Relaxed structures from a DFT study of the reaction GeH4(g) + Cl* → H* + GeH3Cl(g) (exchange with a surface group; the two bonds swap partners) at a surface Si atom on Cl-covered Si(001)-2×1, strained by +3.0% in its plane

They can include metastable forms and reference structures, such as a clean host or a free molecule. Learned potentials proposed many of the starting structures, and made any amorphous part.

A slab (Cl16H32Si112), relaxed in r2SCAN+rVV10 with the first 64 atoms held:
160
Lattice="15.836 0 0 0 15.836 0 0 0 27.5" pbc="T T F"
H 1.98 0.826 6
H 5.939 0.826 6
H 9.898 0.826 6
H 13.857 0.826 6
H 1.98 3.134 6
H 5.939 3.134 6
H 9.898 3.134 6
H 13.857 3.134 6
H 1.98 4.785 6
H 5.939 4.785 6
H 9.898 4.785 6
H 13.857 4.785 6
H 1.98 7.093 6
H 5.939 7.093 6
H 9.898 7.093 6
H 13.857 7.093 6
H 1.98 8.743 6
H 5.939 8.743 6
H 9.898 8.743 6
H 13.857 8.743 6
H 1.98 11.052 6
H 5.939 11.052 6
H 9.898 11.052 6
H 13.857 11.052 6
H 1.98 12.703 6
H 5.939 12.703 6
H 9.898 12.703 6
H 13.857 12.703 6
H 1.98 15.011 6
H 5.939 15.011 6
H 9.898 15.011 6
H 13.857 15.011 6
Si 1.98 1.98 6.942
Si 5.939 1.98 6.942
Si 9.898 1.98 6.942
Si 13.857 1.98 6.942
Si 1.98 5.939 6.942
Si 5.939 5.939 6.942
Si 9.898 5.939 6.942
Si 13.857 5.939 6.942
Si 1.98 9.898 6.942
Si 5.939 9.898 6.942
Si 9.898 9.898 6.942
Si 13.857 9.898 6.942
Si 1.98 13.857 6.942
Si 5.939 13.857 6.942
Si 9.898 13.857 6.942
Si 13.857 13.857 6.942
Si 0 1.98 8.273
Si 3.959 1.98 8.273
Si 7.918 1.98 8.273
Si 11.877 1.98 8.273
Si 0 5.939 8.273
Si 3.959 5.939 8.273
Si 7.918 5.939 8.273
Si 11.877 5.939 8.273
Si 0 9.898 8.273
Si 3.959 9.898 8.273
Si 7.918 9.898 8.273
Si 11.877 9.898 8.273
Si 0 13.857 8.273
Si 3.959 13.857 8.273
Si 7.918 13.857 8.273
Si 11.877 13.857 8.273
Si 3.991 0 9.601
Si 7.886 0 9.601
Si 11.909 0 9.601
Si 15.804 0 9.601
Si 3.991 3.959 9.601
Si 7.886 3.959 9.601
Si 11.909 3.959 9.601
Si 15.804 3.959 9.601
Si 3.991 7.918 9.601
Si 7.886 7.918 9.601
Si 11.909 7.918 9.601
Si 15.804 7.918 9.601
Si 3.991 11.877 9.601
Si 7.886 11.877 9.601
Si 11.909 11.877 9.601
Si 15.804 11.877 9.601
Si 1.98 0 10.838
Si 9.897 0 10.838
Si 1.98 3.959 10.838
Si 9.898 3.959 10.838
Si 1.98 7.918 10.838
Si 9.897 7.918 10.838
Si 1.979 11.877 10.838
Si 9.897 11.877 10.838
Si 5.938 0 11.017
Si 13.856 0 11.017
Si 5.939 3.959 11.017
Si 13.857 3.959 11.017
Si 5.938 7.918 11.017
Si 13.856 7.918 11.017
Si 5.938 11.877 11.017
Si 13.856 11.877 11.017
Si 1.98 1.98 12.124
Si 9.897 1.98 12.124
Si 1.98 5.939 12.123
Si 9.898 5.939 12.123
Si 1.979 9.897 12.123
Si 9.897 9.898 12.123
Si 1.979 13.856 12.123
Si 9.897 13.857 12.123
Si 5.939 1.98 12.392
Si 13.857 1.98 12.392
Si 5.938 5.938 12.392
Si 13.857 5.939 12.392
Si 5.938 9.898 12.392
Si 13.856 9.898 12.392
Si 5.938 13.856 12.392
Si 13.856 13.857 12.392
Si 0.115 1.98 13.596
Si 3.844 1.98 13.596
Si 8.033 1.98 13.596
Si 11.762 1.98 13.596
Si 0.115 5.939 13.596
Si 3.844 5.939 13.596
Si 8.033 5.939 13.596
Si 11.762 5.939 13.596
Si 0.115 9.898 13.596
Si 3.844 9.898 13.596
Si 8.033 9.898 13.596
Si 11.761 9.898 13.595
Si 0.115 13.857 13.596
Si 3.844 13.857 13.596
Si 8.032 13.856 13.596
Si 11.761 13.857 13.596
Si 0.758 0 14.769
Si 3.2 0 14.768
Si 8.676 0 14.769
Si 11.117 0 14.768
Si 0.759 3.959 14.769
Si 3.2 3.96 14.769
Si 8.678 3.959 14.768
Si 11.12 3.959 14.769
Si 0.759 7.919 14.769
Si 3.201 7.918 14.77
Si 8.676 7.918 14.769
Si 11.118 7.918 14.769
Si 0.759 11.878 14.768
Si 3.2 11.877 14.769
Si 8.676 11.877 14.77
Si 11.117 11.877 14.768
Cl 0.084 0 16.717
Cl 3.874 0.003 16.717
Cl 8.002 -0.001 16.717
Cl 11.793 0.002 16.716
Cl 0.084 3.958 16.717
Cl 3.877 3.957 16.717
Cl 8.004 3.962 16.716
Cl 11.795 3.959 16.717
Cl 0.084 7.919 16.717
Cl 3.878 7.921 16.717
Cl 8.002 7.916 16.717
Cl 11.793 7.919 16.717
Cl 0.083 11.878 16.716
Cl 3.876 11.876 16.717
Cl 8.001 11.878 16.718
Cl 11.793 11.877 16.716

A slab (Cl16GeH36Si112), relaxed in r2SCAN+rVV10 with the first 64 atoms held:
165
Lattice="15.836 0 0 0 15.836 0 0 0 27.5" pbc="T T F"
H 1.98 0.826 6
H 5.939 0.826 6
H 9.898 0.826 6
H 13.857 0.826 6
H 1.98 3.134 6
H 5.939 3.134 6
H 9.898 3.134 6
H 13.857 3.134 6
H 1.98 4.785 6
H 5.939 4.785 6
H 9.898 4.785 6
H 13.857 4.785 6
H 1.98 7.093 6
H 5.939 7.093 6
H 9.898 7.093 6
H 13.857 7.093 6
H 1.98 8.743 6
H 5.939 8.743 6
H 9.898 8.743 6
H 13.857 8.743 6
H 1.98 11.052 6
H 5.939 11.052 6
H 9.898 11.052 6
H 13.857 11.052 6
H 1.98 12.703 6
H 5.939 12.703 6
H 9.898 12.703 6
H 13.857 12.703 6
H 1.98 15.011 6
H 5.939 15.011 6
H 9.898 15.011 6
H 13.857 15.011 6
Si 1.98 1.98 6.942
Si 5.939 1.98 6.942
Si 9.898 1.98 6.942
Si 13.857 1.98 6.942
Si 1.98 5.939 6.942
Si 5.939 5.939 6.942
Si 9.898 5.939 6.942
Si 13.857 5.939 6.942
Si 1.98 9.898 6.942
Si 5.939 9.898 6.942
Si 9.898 9.898 6.942
Si 13.857 9.898 6.942
Si 1.98 13.857 6.942
Si 5.939 13.857 6.942
Si 9.898 13.857 6.942
Si 13.857 13.857 6.942
Si 0 1.98 8.273
Si 3.959 1.98 8.273
Si 7.918 1.98 8.273
Si 11.877 1.98 8.273
Si 0 5.939 8.273
Si 3.959 5.939 8.273
Si 7.918 5.939 8.273
Si 11.877 5.939 8.273
Si 0 9.898 8.273
Si 3.959 9.898 8.273
Si 7.918 9.898 8.273
Si 11.877 9.898 8.273
Si 0 13.857 8.273
Si 3.959 13.857 8.273
Si 7.918 13.857 8.273
Si 11.877 13.857 8.273
Si 3.991 0 9.6
Si 7.886 0 9.6
Si 11.909 0 9.601
Si 15.804 0 9.601
Si 3.991 3.959 9.6
Si 7.886 3.959 9.6
Si 11.909 3.959 9.6
Si 15.804 3.959 9.601
Si 3.991 7.918 9.6
Si 7.886 7.918 9.6
Si 11.909 7.918 9.6
Si 15.804 7.918 9.601
Si 3.991 11.877 9.6
Si 7.886 11.877 9.601
Si 11.909 11.877 9.6
Si 15.804 11.877 9.601
Si 1.979 0 10.838
Si 9.897 0 10.839
Si 1.98 3.959 10.839
Si 9.898 3.958 10.838
Si 1.979 7.918 10.838
Si 9.898 7.918 10.838
Si 1.979 11.877 10.838
Si 9.898 11.877 10.838
Si 5.939 0 11.016
Si 13.856 0 11.017
Si 5.938 3.959 11.016
Si 13.856 3.959 11.017
Si 5.938 7.918 11.016
Si 13.856 7.918 11.017
Si 5.938 11.877 11.016
Si 13.856 11.877 11.017
Si 1.979 1.979 12.124
Si 9.897 1.98 12.125
Si 1.979 5.939 12.124
Si 9.898 5.938 12.122
Si 1.979 9.898 12.124
Si 9.898 9.898 12.123
Si 1.979 13.857 12.124
Si 9.897 13.857 12.124
Si 5.938 1.979 12.391
Si 13.856 1.98 12.391
Si 5.937 5.938 12.39
Si 13.856 5.939 12.392
Si 5.937 9.898 12.39
Si 13.856 9.898 12.393
Si 5.938 13.857 12.391
Si 13.856 13.856 12.392
Si 0.115 1.98 13.595
Si 3.844 1.979 13.595
Si 8.032 1.98 13.597
Si 11.762 1.98 13.597
Si 0.115 5.938 13.596
Si 3.844 5.939 13.597
Si 8.032 5.936 13.591
Si 11.762 5.938 13.597
Si 0.115 9.898 13.596
Si 3.843 9.898 13.596
Si 8.031 9.898 13.593
Si 11.761 9.897 13.598
Si 0.115 13.856 13.596
Si 3.844 13.857 13.596
Si 8.032 13.856 13.596
Si 11.762 13.857 13.596
Si 0.759 0 14.768
Si 3.199 0 14.769
Si 8.677 0 14.769
Si 11.118 0 14.769
Si 0.76 3.959 14.768
Si 3.201 3.958 14.767
Si 8.676 3.96 14.769
Si 11.118 3.959 14.77
Si 0.757 7.918 14.769
Si 3.199 7.919 14.771
Si 8.673 7.917 14.76
Si 11.114 7.917 14.77
Si 0.76 11.878 14.769
Si 3.201 11.878 14.768
Si 8.675 11.876 14.768
Si 11.117 11.877 14.768
Cl 0.083 0 16.715
Cl 3.873 0 16.717
Cl 11.792 0 16.717
Cl 0.088 3.959 16.717
Cl 3.875 3.958 16.715
Cl 8.003 3.964 16.717
Cl 11.79 3.962 16.718
Cl 0.074 7.917 16.714
Cl 3.877 7.921 16.718
Cl 7.981 7.911 16.704
Cl 11.773 7.914 16.724
Cl 0.088 11.877 16.718
Cl 3.877 11.878 16.716
Cl 7.995 11.872 16.714
Cl 11.796 11.88 16.715
Cl 8.005 15.834 16.717
H 10.068 10.085 18.791
H 7.714 9.775 19.523
H 9.376 7.965 19.888
Ge 9.168 9.472 19.852
H 9.506 10.059 21.214

A slab (Cl15H33Si112), relaxed in r2SCAN+rVV10 with the first 64 atoms held:
160
Lattice="15.836 0 0 0 15.836 0 0 0 27.5" pbc="T T F"
H 1.98 0.826 6
H 5.939 0.826 6
H 9.898 0.826 6
H 13.857 0.826 6
H 1.98 3.134 6
H 5.939 3.134 6
H 9.898 3.134 6
H 13.857 3.134 6
H 1.98 4.785 6
H 5.939 4.785 6
H 9.898 4.785 6
H 13.857 4.785 6
H 1.98 7.093 6
H 5.939 7.093 6
H 9.898 7.093 6
H 13.857 7.093 6
H 1.98 8.743 6
H 5.939 8.743 6
H 9.898 8.743 6
H 13.857 8.743 6
H 1.98 11.052 6
H 5.939 11.052 6
H 9.898 11.052 6
H 13.857 11.052 6
H 1.98 12.703 6
H 5.939 12.703 6
H 9.898 12.703 6
H 13.857 12.703 6
H 1.98 15.011 6
H 5.939 15.011 6
H 9.898 15.011 6
H 13.857 15.011 6
Si 1.98 1.98 6.942
Si 5.939 1.98 6.942
Si 9.898 1.98 6.942
Si 13.857 1.98 6.942
Si 1.98 5.939 6.942
Si 5.939 5.939 6.942
Si 9.898 5.939 6.942
Si 13.857 5.939 6.942
Si 1.98 9.898 6.942
Si 5.939 9.898 6.942
Si 9.898 9.898 6.942
Si 13.857 9.898 6.942
Si 1.98 13.857 6.942
Si 5.939 13.857 6.942
Si 9.898 13.857 6.942
Si 13.857 13.857 6.942
Si 0 1.98 8.273
Si 3.959 1.98 8.273
Si 7.918 1.98 8.273
Si 11.877 1.98 8.273
Si 0 5.939 8.273
Si 3.959 5.939 8.273
Si 7.918 5.939 8.273
Si 11.877 5.939 8.273
Si 0 9.898 8.273
Si 3.959 9.898 8.273
Si 7.918 9.898 8.273
Si 11.877 9.898 8.273
Si 0 13.857 8.273
Si 3.959 13.857 8.273
Si 7.918 13.857 8.273
Si 11.877 13.857 8.273
Si 3.991 0 9.601
Si 7.886 0 9.601
Si 11.908 0 9.601
Si 15.804 0 9.601
Si 3.992 3.959 9.601
Si 7.887 3.959 9.6
Si 11.909 3.958 9.6
Si 15.804 3.959 9.601
Si 3.991 7.918 9.601
Si 7.886 7.918 9.6
Si 11.908 7.918 9.6
Si 15.804 7.918 9.6
Si 3.992 11.877 9.601
Si 7.887 11.878 9.6
Si 11.909 11.878 9.6
Si 15.804 11.877 9.601
Si 1.979 0 10.838
Si 9.896 0 10.84
Si 1.98 3.959 10.838
Si 9.898 3.958 10.837
Si 1.979 7.918 10.837
Si 9.897 7.918 10.838
Si 1.979 11.877 10.838
Si 9.898 11.878 10.837
Si 5.939 0 11.017
Si 13.856 0 11.016
Si 5.94 3.96 11.018
Si 13.856 3.96 11.017
Si 5.939 7.918 11.017
Si 13.856 7.918 11.016
Si 5.94 11.876 11.018
Si 13.856 11.877 11.017
Si 1.979 1.979 12.123
Si 9.896 1.98 12.125
Si 1.979 5.939 12.123
Si 9.895 5.936 12.12
Si 1.978 9.898 12.123
Si 9.895 9.901 12.12
Si 1.979 13.857 12.124
Si 9.896 13.856 12.126
Si 5.939 1.98 12.392
Si 13.856 1.979 12.391
Si 5.943 5.94 12.393
Si 13.854 5.94 12.393
Si 5.943 9.896 12.393
Si 13.854 9.896 12.392
Si 5.939 13.856 12.392
Si 13.856 13.857 12.391
Si 0.115 1.979 13.595
Si 3.844 1.98 13.595
Si 8.031 1.981 13.6
Si 11.762 1.979 13.597
Si 0.114 5.939 13.596
Si 3.845 5.939 13.594
Si 8.039 5.949 13.599
Si 11.757 5.94 13.595
Si 0.114 9.897 13.596
Si 3.845 9.899 13.593
Si 8.039 9.888 13.599
Si 11.757 9.897 13.594
Si 0.114 13.856 13.596
Si 3.844 13.856 13.596
Si 8.031 13.854 13.6
Si 11.762 13.857 13.597
Si 0.76 0 14.768
Si 3.201 0 14.767
Si 8.676 -0.001 14.769
Si 11.117 0 14.77
Si 0.758 3.959 14.767
Si 3.199 3.959 14.767
Si 8.676 3.965 14.766
Si 11.117 3.96 14.768
Si 0.759 7.918 14.77
Si 3.201 7.919 14.764
Si 8.68 7.918 14.789
Si 11.109 7.918 14.771
Si 0.758 11.877 14.769
Si 3.2 11.877 14.768
Si 8.676 11.871 14.766
Si 11.118 11.876 14.767
H 8.21 7.917 16.203
Cl 0.089 0.002 16.717
Cl 3.876 0 16.716
Cl 8.001 -0.001 16.718
Cl 11.788 0.001 16.719
Cl 0.083 3.959 16.715
Cl 3.872 3.959 16.717
Cl 8.002 3.99 16.717
Cl 11.789 3.961 16.718
Cl 0.088 7.919 16.719
Cl 3.884 7.92 16.712
Cl 11.826 7.92 16.709
Cl 8.007 11.845 16.719
Cl 0.084 11.876 16.717
Cl 3.874 11.877 16.717
Cl 11.795 11.875 16.716
